Relaxed structures from a DFT study of these cases:
- bis(cyclopentadienyl)dimethylhafnium adsorbed on TiN(111), with a full layer of O in the places of the next N, and H on one O in three
- the reaction O-H* + HfCp2Me2 → O-Hf(C5H5)2Me* + CH4 (HfCp2Me2 = bis(cyclopentadienyl)dimethylhafnium) on TiN(111), with a full layer of O in the places of the next N, and H on one O in three
- the reaction O-H* + HfCp2Me2 → O-Hf(C5H5)Me2* + CpH (HfCp2Me2 = bis(cyclopentadienyl)dimethylhafnium) on TiN(111), with a full layer of O in the places of the next N, and H on one O in three

They can include metastable forms and reference structures, such as a clean host or a free molecule. Learned potentials proposed many of the starting structures, and made any amorphous part.

A slab (C12H20HfN36O24Ti48), relaxed in r2SCAN+rVV10 with the first 48 atoms held:
141
Lattice="10.3475 0 0 -5.1737 8.9612 0 0 0 32.5" pbc="T T F"
O 1.725 0 6
O 6.898 0 6
O -0.862 1.494 6
O 4.312 1.494 6
O 1.725 2.987 6
O 6.898 2.987 6
O -0.862 4.481 6
O 4.312 4.481 6
O -3.449 5.974 6
O 1.725 5.974 6
O -0.862 7.468 6
O 4.312 7.468 6
Ti 3.449 0 6.95
Ti 8.623 0 6.95
Ti 0.862 1.494 6.95
Ti 6.036 1.494 6.95
Ti -1.725 2.987 6.95
Ti 3.449 2.987 6.95
Ti 0.862 4.481 6.95
Ti 6.036 4.481 6.95
Ti -1.725 5.974 6.95
Ti 3.449 5.974 6.95
Ti -4.312 7.468 6.95
Ti 0.862 7.468 6.95
N 0 0 8.17
N 5.174 0 8.17
N 2.587 1.494 8.17
N 7.761 1.494 8.17
N 0 2.987 8.17
N 5.174 2.987 8.17
N -2.587 4.481 8.17
N 2.587 4.481 8.17
N 0 5.974 8.17
N 5.174 5.974 8.17
N -2.587 7.468 8.17
N 2.587 7.468 8.17
Ti 1.725 0 9.389
Ti 6.898 0 9.389
Ti -0.862 1.494 9.389
Ti 4.312 1.494 9.389
Ti 1.725 2.987 9.389
Ti 6.898 2.987 9.389
Ti -0.862 4.481 9.389
Ti 4.312 4.481 9.389
Ti -3.449 5.974 9.389
Ti 1.725 5.974 9.389
Ti -0.862 7.468 9.389
Ti 4.312 7.468 9.389
N 0.859 1.496 10.612
N 6.035 1.498 10.614
N -1.72 2.987 10.613
N 3.453 2.986 10.612
N 0.861 4.475 10.613
N 6.033 4.477 10.612
N -1.727 5.976 10.612
N 3.448 5.977 10.614
N -4.309 7.466 10.612
N 0.867 7.467 10.612
N -1.727 8.957 10.612
N 3.447 8.958 10.612
Ti 5.175 0.001 11.828
Ti 2.584 1.493 11.833
Ti 7.76 1.493 11.835
Ti 2.589 4.477 11.834
Ti 7.757 4.477 11.834
Ti -0.001 5.972 11.827
Ti 5.172 5.975 11.839
Ti -2.588 7.467 11.85
Ti 5.174 8.957 11.836
Ti 0.001 2.987 11.854
Ti 5.173 2.989 11.853
Ti 2.589 7.469 11.851
N -0.858 1.5 13.067
N 4.317 1.505 13.065
N 1.712 2.989 13.067
N 6.886 2.985 13.07
N -0.856 4.467 13.066
N 4.318 4.47 13.071
N -3.445 5.983 13.069
N 1.729 5.98 13.064
N -0.876 7.466 13.059
N 4.3 7.466 13.071
N -3.444 8.949 13.067
N 1.73 8.951 13.064
Ti 3.489 0.07 14.242
Ti 8.663 0.062 14.248
Ti 0.899 1.429 14.244
Ti 6.077 1.421 14.247
Ti -1.685 5.9 14.244
Ti 3.488 5.906 14.25
Ti 0.777 7.467 14.239
Ti 3.366 2.988 14.25
Ti 8.546 2.985 14.255
Ti 0.9 4.548 14.259
Ti 6.077 4.55 14.252
Ti 5.958 7.469 14.255
O 2.586 1.488 15.272
O 7.761 1.489 15.276
O 2.586 4.479 15.27
O 7.759 4.481 15.269
O -0.002 5.977 15.261
O 5.173 5.975 15.287
O -0.002 8.958 15.264
O 5.172 8.959 15.28
O -0.001 2.995 15.367
O 5.173 2.983 15.382
O -2.565 7.463 15.368
O 2.564 7.461 15.366
H -0.007 2.925 16.34
H 5.171 2.97 16.344
H 2.483 7.445 16.33
H -2.467 7.457 16.33
H 2.198 0.385 17.303
H -0.062 1.412 17.278
H 8.09 0.375 17.379
H 4.117 6.906 17.44
H -3.916 6.818 17.612
C 3.037 8.697 18.244
C -3.018 8.777 18.223
C -0.05 1.848 18.286
C 3.671 7.428 18.277
H -0.958 2.442 18.422
H 0.835 2.482 18.394
C -3.518 7.46 18.386
C 2.528 0.296 19.498
Hf 5.187 8.933 19.523
C 7.823 0.06 19.562
C 3.654 6.97 19.621
H 2.905 1.285 19.711
C -3.446 7.136 19.766
H 7.354 0.982 19.872
H 4.047 6.029 19.973
H 6.609 6.199 20.213
C 3.023 7.956 20.41
C -2.903 8.247 20.448
H 2.877 7.916 21.478
H -2.739 8.32 21.512
C -0.044 0.887 21.565
H 9.385 1.47 21.697
H 0.805 1.566 21.701
H -0.007 0.166 22.389

A slab (C12H20HfN36O24Ti48), relaxed in r2SCAN+rVV10 with the first 48 atoms held:
141
Lattice="10.3475 0 0 -5.1737 8.9612 0 0 0 32.5" pbc="T T F"
O 1.725 0 6
O 6.898 0 6
O -0.862 1.494 6
O 4.312 1.494 6
O 1.725 2.987 6
O 6.898 2.987 6
O -0.862 4.481 6
O 4.312 4.481 6
O -3.449 5.974 6
O 1.725 5.974 6
O -0.862 7.468 6
O 4.312 7.468 6
Ti 3.449 0 6.95
Ti 8.623 0 6.95
Ti 0.862 1.494 6.95
Ti 6.036 1.494 6.95
Ti -1.725 2.987 6.95
Ti 3.449 2.987 6.95
Ti 0.862 4.481 6.95
Ti 6.036 4.481 6.95
Ti -1.725 5.974 6.95
Ti 3.449 5.974 6.95
Ti -4.312 7.468 6.95
Ti 0.862 7.468 6.95
N 0 0 8.17
N 5.174 0 8.17
N 2.587 1.494 8.17
N 7.761 1.494 8.17
N 0 2.987 8.17
N 5.174 2.987 8.17
N -2.587 4.481 8.17
N 2.587 4.481 8.17
N 0 5.974 8.17
N 5.174 5.974 8.17
N -2.587 7.468 8.17
N 2.587 7.468 8.17
Ti 1.725 0 9.389
Ti 6.898 0 9.389
Ti -0.862 1.494 9.389
Ti 4.312 1.494 9.389
Ti 1.725 2.987 9.389
Ti 6.898 2.987 9.389
Ti -0.862 4.481 9.389
Ti 4.312 4.481 9.389
Ti -3.449 5.974 9.389
Ti 1.725 5.974 9.389
Ti -0.862 7.468 9.389
Ti 4.312 7.468 9.389
N 0.86 1.497 10.612
N 6.034 1.497 10.614
N -1.72 2.987 10.613
N 3.453 2.986 10.612
N 0.86 4.476 10.612
N 6.033 4.476 10.611
N -1.727 5.976 10.612
N 3.447 5.978 10.613
N -4.307 7.467 10.613
N 0.866 7.468 10.613
N -1.727 8.957 10.613
N 3.447 8.957 10.611
Ti 5.173 -0.001 11.835
Ti 2.584 1.492 11.834
Ti 7.76 1.492 11.836
Ti 5.172 2.988 11.85
Ti 2.587 4.48 11.834
Ti 7.758 4.477 11.834
Ti 0 5.973 11.833
Ti 5.174 5.973 11.836
Ti -2.586 7.466 11.849
Ti 2.589 7.469 11.848
Ti 5.174 8.958 11.833
Ti 0 2.987 11.851
N -0.856 1.502 13.065
N 4.317 1.501 13.067
N 1.711 2.987 13.065
N 6.885 2.985 13.069
N -0.856 4.467 13.064
N 4.319 4.471 13.066
N -3.446 5.983 13.067
N 1.73 5.983 13.067
N -0.875 7.468 13.066
N 4.299 7.467 13.068
N -3.444 8.949 13.069
N 1.73 8.95 13.068
Ti 8.664 0.068 14.247
Ti 0.895 1.429 14.25
Ti 3.373 2.987 14.237
Ti -1.687 5.906 14.237
Ti 3.49 5.904 14.248
Ti 0.78 7.466 14.246
Ti 3.488 0.068 14.254
Ti 6.077 1.424 14.255
Ti 8.552 2.982 14.25
Ti 0.898 4.542 14.254
Ti 6.076 4.547 14.254
Ti 5.956 7.467 14.255
O 2.584 1.49 15.266
O 7.76 1.49 15.267
O 2.584 4.478 15.262
O 7.76 4.476 15.266
O -0.001 5.971 15.263
O 5.172 5.97 15.27
O -0.002 8.957 15.269
O 5.172 8.959 15.266
O 0.003 2.991 15.381
O 5.165 2.987 15.387
O -2.583 7.46 15.387
O 2.588 7.471 15.387
H 2.62 7.536 16.347
H -0.02 2.944 16.359
H 5.13 2.995 16.35
H -2.556 7.433 16.35
H 2.414 2.502 17.232
H -1.607 4.813 17.231
H 2.725 5.119 17.617
H 0.496 6.401 17.619
H 0.117 1.377 17.69
H 8.927 2.257 17.693
C -0.467 2.139 18.215
C 2.539 2.989 18.187
C -1.248 5.163 18.187
C 2.692 4.378 18.4
C -0.127 5.996 18.401
H -0.735 1.668 19.184
C 2.551 2.353 19.45
Hf 0.485 3.798 19.41
C -1.805 4.852 19.449
H 2.418 1.295 19.626
H 7.697 4.203 19.624
C 2.812 4.596 19.798
C 0 6.208 19.799
H 2.961 5.548 20.283
H 0.747 6.817 20.286
C 2.735 3.341 20.442
C -1.045 5.508 20.442
C -0.012 2.931 21.439
H 2.781 3.171 21.506
H -1.215 5.46 21.506
H 0.441 1.941 21.563
H -1.094 2.82 21.563
H 0.338 3.543 22.276

A slab (C12H20HfN36O24Ti48), relaxed in r2SCAN+rVV10 with the first 48 atoms held:
141
Lattice="10.3475 0 0 -5.1737 8.9612 0 0 0 32.5" pbc="T T F"
O 1.725 0 6
O 6.898 0 6
O -0.862 1.494 6
O 4.312 1.494 6
O 1.725 2.987 6
O 6.898 2.987 6
O -0.862 4.481 6
O 4.312 4.481 6
O -3.449 5.974 6
O 1.725 5.974 6
O -0.862 7.468 6
O 4.312 7.468 6
Ti 3.449 0 6.95
Ti 8.623 0 6.95
Ti 0.862 1.494 6.95
Ti 6.036 1.494 6.95
Ti -1.725 2.987 6.95
Ti 3.449 2.987 6.95
Ti 0.862 4.481 6.95
Ti 6.036 4.481 6.95
Ti -1.725 5.974 6.95
Ti 3.449 5.974 6.95
Ti -4.312 7.468 6.95
Ti 0.862 7.468 6.95
N 0 0 8.17
N 5.174 0 8.17
N 2.587 1.494 8.17
N 7.761 1.494 8.17
N 0 2.987 8.17
N 5.174 2.987 8.17
N -2.587 4.481 8.17
N 2.587 4.481 8.17
N 0 5.974 8.17
N 5.174 5.974 8.17
N -2.587 7.468 8.17
N 2.587 7.468 8.17
Ti 1.725 0 9.389
Ti 6.898 0 9.389
Ti -0.862 1.494 9.389
Ti 4.312 1.494 9.389
Ti 1.725 2.987 9.389
Ti 6.898 2.987 9.389
Ti -0.862 4.481 9.389
Ti 4.312 4.481 9.389
Ti -3.449 5.974 9.389
Ti 1.725 5.974 9.389
Ti -0.862 7.468 9.389
Ti 4.312 7.468 9.389
N 0.86 1.497 10.611
N 6.033 1.496 10.612
N -1.719 2.987 10.612
N 3.453 2.985 10.61
N 0.86 4.476 10.612
N 6.034 4.476 10.61
N -1.727 5.977 10.611
N 3.447 5.978 10.612
N -4.308 7.466 10.612
N 0.866 7.468 10.611
N -1.727 8.957 10.612
N 3.447 8.957 10.61
Ti 2.585 1.493 11.833
Ti 7.76 1.492 11.829
Ti 2.588 4.478 11.832
Ti 7.76 4.479 11.831
Ti -0.002 5.973 11.83
Ti 5.173 5.973 11.833
Ti 2.588 7.468 11.85
Ti -5.172 8.958 11.832
Ti -0.001 8.959 11.831
Ti 0.001 2.987 11.852
Ti 5.174 2.987 11.85
Ti -2.589 7.468 11.851
N -0.857 1.5 13.067
N 4.316 1.503 13.064
N 1.714 2.986 13.066
N 6.886 2.985 13.065
N -0.859 4.469 13.065
N 4.318 4.47 13.066
N -3.443 5.983 13.068
N 1.728 5.983 13.063
N -0.876 7.466 13.067
N 4.299 7.468 13.066
N -3.444 8.95 13.069
N 1.731 8.949 13.065
Ti 3.488 0.073 14.249
Ti 6.075 1.422 14.244
Ti 3.372 2.99 14.242
Ti 0.899 4.544 14.244
Ti 6.075 4.546 14.247
Ti -1.683 5.899 14.25
Ti 3.485 5.908 14.242
Ti 5.953 7.465 14.249
Ti 8.662 0.066 14.255
Ti 0.9 1.425 14.253
Ti 8.542 2.985 14.251
Ti 0.781 7.465 14.251
O 2.587 1.495 15.279
O 7.757 1.492 15.264
O 2.586 4.478 15.277
O 7.759 4.48 15.269
O 0.002 5.971 15.27
O 5.169 5.968 15.277
O -0.003 8.96 15.268
O 5.173 8.958 15.27
O -0.012 2.98 15.36
O 5.185 2.978 15.374
O -2.587 7.465 15.381
O 2.584 7.477 15.361
H 0.028 3.017 16.332
H 5.224 2.954 16.338
H 2.564 7.416 16.332
H -2.579 7.463 16.343
H 1.35 3.694 17.306
H 2.43 5.911 17.311
H 3.317 2.468 17.436
H 4.598 4.847 17.35
C 4.463 4.22 18.222
C 3.789 2.975 18.267
C 0.874 3.556 18.284
H -0.096 4.062 18.293
C 2.446 6.421 18.284
H 3.351 7.033 18.341
H 1.564 7.062 18.365
H 0.725 2.485 18.451
C 4.886 4.533 19.538
C 3.796 2.525 19.611
Hf 2.379 4.594 19.578
H 5.417 5.426 19.834
H 3.349 1.611 19.972
H -0.35 6.097 20.182
C 4.489 3.479 20.389
C 0.428 5.662 20.792
H -0.249 3.556 21.014
H 1.851 7.35 21.049
C 0.486 4.317 21.22
C 1.594 6.32 21.238
H 4.662 3.424 21.453
C 1.699 4.136 21.92
C 2.387 5.379 21.932
H 2.041 3.216 22.37
H 3.342 5.573 22.395

A slab (C12H20HfN36O24Ti48), relaxed in r2SCAN+rVV10 with the first 48 atoms held:
141
Lattice="10.3475 0 0 -5.1737 8.9612 0 0 0 32.5" pbc="T T F"
O 1.725 0 6
O 6.898 0 6
O -0.862 1.494 6
O 4.312 1.494 6
O 1.725 2.987 6
O 6.898 2.987 6
O -0.862 4.481 6
O 4.312 4.481 6
O -3.449 5.974 6
O 1.725 5.974 6
O -0.862 7.468 6
O 4.312 7.468 6
Ti 3.449 0 6.95
Ti 8.623 0 6.95
Ti 0.862 1.494 6.95
Ti 6.036 1.494 6.95
Ti -1.725 2.987 6.95
Ti 3.449 2.987 6.95
Ti 0.862 4.481 6.95
Ti 6.036 4.481 6.95
Ti -1.725 5.974 6.95
Ti 3.449 5.974 6.95
Ti -4.312 7.468 6.95
Ti 0.862 7.468 6.95
N 0 0 8.17
N 5.174 0 8.17
N 2.587 1.494 8.17
N 7.761 1.494 8.17
N 0 2.987 8.17
N 5.174 2.987 8.17
N -2.587 4.481 8.17
N 2.587 4.481 8.17
N 0 5.974 8.17
N 5.174 5.974 8.17
N -2.587 7.468 8.17
N 2.587 7.468 8.17
Ti 1.725 0 9.389
Ti 6.898 0 9.389
Ti -0.862 1.494 9.389
Ti 4.312 1.494 9.389
Ti 1.725 2.987 9.389
Ti 6.898 2.987 9.389
Ti -0.862 4.481 9.389
Ti 4.312 4.481 9.389
Ti -3.449 5.974 9.389
Ti 1.725 5.974 9.389
Ti -0.862 7.468 9.389
Ti 4.312 7.468 9.389
N 0.859 1.497 10.613
N 6.034 1.497 10.612
N -1.72 2.987 10.613
N 3.453 2.987 10.612
N 0.861 4.476 10.613
N 6.034 4.477 10.612
N -1.726 5.977 10.613
N 3.447 5.977 10.612
N -4.308 7.467 10.612
N 0.866 7.467 10.613
N -1.727 8.957 10.612
N 3.446 8.957 10.612
Ti 2.584 1.494 11.832
Ti 7.76 1.493 11.832
Ti 2.588 4.478 11.835
Ti 7.761 4.479 11.834
Ti -0.002 5.971 11.835
Ti 5.173 5.972 11.833
Ti -0.001 8.96 11.83
Ti 5.173 8.959 11.833
Ti 0.001 2.988 11.852
Ti 5.175 2.988 11.851
Ti -2.587 7.468 11.851
Ti 2.587 7.467 11.852
N -0.857 1.502 13.067
N 4.316 1.503 13.065
N 1.711 2.987 13.069
N 6.885 2.986 13.066
N -0.856 4.469 13.07
N 4.316 4.469 13.066
N -3.443 5.982 13.066
N 1.728 5.983 13.067
N -0.875 7.467 13.067
N 4.3 7.468 13.065
N 1.73 8.949 13.065
N -3.443 8.951 13.065
Ti 0.903 1.419 14.248
Ti 6.078 1.422 14.246
Ti 3.369 2.986 14.248
Ti 8.539 2.987 14.246
Ti 6.07 4.547 14.244
Ti 3.487 5.91 14.242
Ti 5.959 7.467 14.245
Ti 3.489 0.068 14.252
Ti 8.661 0.067 14.252
Ti 0.905 4.55 14.253
Ti -1.686 5.905 14.253
Ti 0.781 7.467 14.254
O 5.172 0.001 15.265
O 2.585 1.492 15.269
O 7.76 1.493 15.268
O 2.59 4.481 15.279
O 7.755 4.48 15.279
O 0 5.971 15.271
O 5.175 5.971 15.28
O 5.172 8.956 15.271
O -0.002 2.983 15.381
O 5.173 2.975 15.375
O -2.577 7.474 15.359
O 2.576 7.473 15.362
H 5.175 2.937 16.34
H -0.012 2.967 16.342
H -2.622 7.468 16.331
H 2.631 7.463 16.334
H -3.915 6.796 17.33
H 4.006 6.858 17.307
H 6.55 4.433 17.378
H 3.849 4.454 17.382
C 4.49 4.268 18.233
C 5.906 4.257 18.23
C -3.496 7.077 18.305
C 3.584 7.109 18.289
H -2.507 6.618 18.403
H 2.597 6.643 18.376
H -3.4 8.165 18.358
H 3.48 8.195 18.365
C 4.057 4.039 19.563
C 6.342 4.022 19.558
Hf 5.206 6.261 19.583
H 3.029 4.001 19.895
H 7.37 3.973 19.885
H 0.028 0.411 20.219
C 5.2 3.87 20.375
C 5.206 8.474 20.818
H -2.971 8.049 21.046
H 3.04 8.036 21.062
C -3.994 7.77 21.245
C 4.066 7.764 21.253
H 5.202 3.683 21.438
C 4.505 6.609 21.937
C 5.926 6.612 21.931
H 3.873 5.86 22.389
H 6.566 5.866 22.377

A slab (C12H20HfN36O24Ti48), relaxed in r2SCAN+rVV10 with the first 48 atoms held:
141
Lattice="10.3475 0 0 -5.1737 8.9612 0 0 0 32.5" pbc="T T F"
O 1.725 0 6
O 6.898 0 6
O -0.862 1.494 6
O 4.312 1.494 6
O 1.725 2.987 6
O 6.898 2.987 6
O -0.862 4.481 6
O 4.312 4.481 6
O -3.449 5.974 6
O 1.725 5.974 6
O -0.862 7.468 6
O 4.312 7.468 6
Ti 3.449 0 6.95
Ti 8.623 0 6.95
Ti 0.862 1.494 6.95
Ti 6.036 1.494 6.95
Ti -1.725 2.987 6.95
Ti 3.449 2.987 6.95
Ti 0.862 4.481 6.95
Ti 6.036 4.481 6.95
Ti -1.725 5.974 6.95
Ti 3.449 5.974 6.95
Ti -4.312 7.468 6.95
Ti 0.862 7.468 6.95
N 0 0 8.17
N 5.174 0 8.17
N 2.587 1.494 8.17
N 7.761 1.494 8.17
N 0 2.987 8.17
N 5.174 2.987 8.17
N -2.587 4.481 8.17
N 2.587 4.481 8.17
N 0 5.974 8.17
N 5.174 5.974 8.17
N -2.587 7.468 8.17
N 2.587 7.468 8.17
Ti 1.725 0 9.389
Ti 6.898 0 9.389
Ti -0.862 1.494 9.389
Ti 4.312 1.494 9.389
Ti 1.725 2.987 9.389
Ti 6.898 2.987 9.389
Ti -0.862 4.481 9.389
Ti 4.312 4.481 9.389
Ti -3.449 5.974 9.389
Ti 1.725 5.974 9.389
Ti -0.862 7.468 9.389
Ti 4.312 7.468 9.389
N 0.861 1.498 10.612
N 6.034 1.496 10.614
N -1.72 2.986 10.613
N 3.454 2.987 10.612
N 0.859 4.477 10.614
N 6.034 4.476 10.611
N -1.727 5.976 10.612
N 3.447 5.978 10.613
N -4.307 7.467 10.612
N 0.865 7.467 10.612
N -1.727 8.958 10.612
N 3.447 8.956 10.611
Ti 0 0 11.83
Ti 2.586 1.495 11.834
Ti 7.76 1.492 11.835
Ti 2.587 4.479 11.834
Ti 7.76 4.476 11.834
Ti -0.002 5.974 11.835
Ti 5.173 5.972 11.832
Ti 0 8.959 11.835
Ti 0.001 2.988 11.853
Ti 5.174 2.987 11.852
Ti -2.586 7.467 11.851
Ti 2.586 7.468 11.851
N -0.856 1.503 13.068
N 4.316 1.503 13.068
N 1.712 2.986 13.068
N 6.885 2.985 13.068
N -0.857 4.468 13.068
N 4.317 4.468 13.068
N -3.445 5.982 13.064
N 1.73 5.982 13.066
N -0.873 7.466 13.068
N 4.298 7.467 13.064
N -3.445 8.95 13.064
N 1.731 8.951 13.067
Ti 3.485 0.065 14.246
Ti 0.904 1.42 14.249
Ti 6.076 1.422 14.248
Ti 0.901 4.548 14.248
Ti 6.079 4.55 14.249
Ti -1.689 5.906 14.247
Ti 0.785 7.465 14.247
Ti 8.662 0.065 14.251
Ti 3.366 2.986 14.251
Ti 8.541 2.985 14.251
Ti 3.489 5.905 14.251
Ti 5.955 7.466 14.25
O 2.588 1.49 15.271
O 7.758 1.489 15.272
O -2.587 4.479 15.271
O 2.584 4.48 15.271
O -0.001 5.972 15.279
O 5.174 5.971 15.264
O -0.002 8.96 15.279
O 5.173 8.959 15.263
O -0.001 2.983 15.383
O 5.173 2.989 15.383
O -2.601 7.466 15.365
O 2.601 7.466 15.364
H 0.002 2.954 16.345
H 5.174 3.017 16.345
H -2.614 7.468 16.336
H 2.619 7.466 16.335
H -1.176 6.132 17.436
H 1.219 6.131 17.426
H -1.176 8.825 17.408
H 1.226 8.827 17.403
C -1.57 6.773 18.212
C 1.613 6.77 18.204
C -1.571 8.2 18.197
C 1.617 8.198 18.192
C 2.209 6.35 19.414
C -2.163 6.356 19.425
C -2.164 8.643 19.401
C 2.216 8.637 19.394
H 2.878 0.709 19.7
H 7.525 0.703 19.695
H -2.294 5.335 19.748
H 2.338 5.328 19.735
Hf 0.026 7.505 19.961
C 2.568 7.499 20.15
C -2.516 7.507 20.161
H 5.198 1.242 20.955
H 0.023 4.836 21.032
H -2.951 7.518 21.149
H 3.006 7.506 21.136
C 5.203 0.247 21.414
C 0.028 5.844 21.463
H 4.32 0.195 22.061
H 6.089 0.199 22.055
H -0.855 5.914 22.108
H 0.914 5.908 22.103

A slab (C12H20HfN36O24Ti48), relaxed in r2SCAN+rVV10 with the first 48 atoms held:
141
Lattice="10.3475 0 0 -5.1737 8.9612 0 0 0 32.5" pbc="T T F"
O 1.725 0 6
O 6.898 0 6
O -0.862 1.494 6
O 4.312 1.494 6
O 1.725 2.987 6
O 6.898 2.987 6
O -0.862 4.481 6
O 4.312 4.481 6
O -3.449 5.974 6
O 1.725 5.974 6
O -0.862 7.468 6
O 4.312 7.468 6
Ti 3.449 0 6.95
Ti 8.623 0 6.95
Ti 0.862 1.494 6.95
Ti 6.036 1.494 6.95
Ti -1.725 2.987 6.95
Ti 3.449 2.987 6.95
Ti 0.862 4.481 6.95
Ti 6.036 4.481 6.95
Ti -1.725 5.974 6.95
Ti 3.449 5.974 6.95
Ti -4.312 7.468 6.95
Ti 0.862 7.468 6.95
N 0 0 8.17
N 5.174 0 8.17
N 2.587 1.494 8.17
N 7.761 1.494 8.17
N 0 2.987 8.17
N 5.174 2.987 8.17
N -2.587 4.481 8.17
N 2.587 4.481 8.17
N 0 5.974 8.17
N 5.174 5.974 8.17
N -2.587 7.468 8.17
N 2.587 7.468 8.17
Ti 1.725 0 9.389
Ti 6.898 0 9.389
Ti -0.862 1.494 9.389
Ti 4.312 1.494 9.389
Ti 1.725 2.987 9.389
Ti 6.898 2.987 9.389
Ti -0.862 4.481 9.389
Ti 4.312 4.481 9.389
Ti -3.449 5.974 9.389
Ti 1.725 5.974 9.389
Ti -0.862 7.468 9.389
Ti 4.312 7.468 9.389
N 0.86 1.496 10.613
N 6.034 1.497 10.612
N -1.72 2.987 10.613
N 3.453 2.986 10.613
N 0.86 4.476 10.612
N 6.034 4.477 10.612
N -1.727 5.978 10.612
N 3.447 5.977 10.612
N -4.308 7.467 10.612
N 0.866 7.467 10.612
N -1.727 8.958 10.612
N 3.447 8.957 10.612
Ti 2.584 1.494 11.834
Ti 7.761 1.493 11.832
Ti 2.587 4.479 11.834
Ti 7.76 4.479 11.832
Ti -0.001 5.972 11.832
Ti 5.171 5.974 11.833
Ti 0 8.96 11.83
Ti 5.173 8.959 11.834
Ti 0.001 2.987 11.853
Ti 5.174 2.988 11.852
Ti -2.587 7.468 11.851
Ti 2.587 7.467 11.851
N -0.857 1.503 13.068
N 4.316 1.502 13.067
N 1.712 2.986 13.07
N 6.886 2.985 13.066
N -0.856 4.469 13.068
N 4.316 4.47 13.067
N -3.443 5.981 13.064
N 1.73 5.982 13.066
N -0.876 7.467 13.065
N 4.299 7.467 13.066
N -3.442 8.951 13.066
N 1.73 8.95 13.065
Ti 8.661 0.067 14.247
Ti 0.902 1.419 14.249
Ti 8.538 2.987 14.249
Ti 0.905 4.55 14.249
Ti 6.074 4.545 14.246
Ti 3.49 5.907 14.245
Ti 0.78 7.465 14.244
Ti 5.962 7.466 14.241
Ti 3.489 0.068 14.256
Ti 6.076 1.422 14.252
Ti 3.37 2.986 14.252
Ti -1.685 5.904 14.251
O 2.585 1.491 15.271
O 7.761 1.491 15.269
O 2.589 4.482 15.28
O 7.757 4.481 15.271
O 0.001 5.971 15.269
O 5.172 5.973 15.279
O 0.001 8.958 15.265
O 5.172 8.954 15.277
O -0.001 2.985 15.381
O 5.175 2.973 15.361
O -2.579 7.47 15.361
O 2.574 7.473 15.373
H -0.004 2.986 16.342
H 5.182 3.022 16.333
H -2.62 7.421 16.333
H 2.535 7.499 16.338
H 5.075 4.502 17.308
H 6.537 6.485 17.313
H 4.516 7.877 17.317
H 3.048 5.613 17.464
C 4.042 7.474 18.202
H 6.12 3.434 18.293
C 5.201 4.029 18.288
C 3.274 6.287 18.28
C -3.398 6.798 18.283
H -3.342 7.891 18.301
H -2.394 6.379 18.392
H 4.345 3.373 18.47
C 4.126 8.024 19.505
Hf 5.385 5.853 19.575
C 2.893 6.104 19.632
H 4.658 8.923 19.777
H 2.311 5.279 20.018
H -2.328 4.192 20.182
C 3.404 7.186 20.383
C 7.262 4.662 20.79
H 5.746 3.052 21.013
H -2.296 6.725 21.049
C 6.057 4.064 21.219
C -3.074 6.001 21.238
H 3.285 7.332 21.446
C 5.31 5.038 21.918
C 6.066 6.241 21.931
H 4.34 4.893 22.368
H 5.774 7.171 22.393
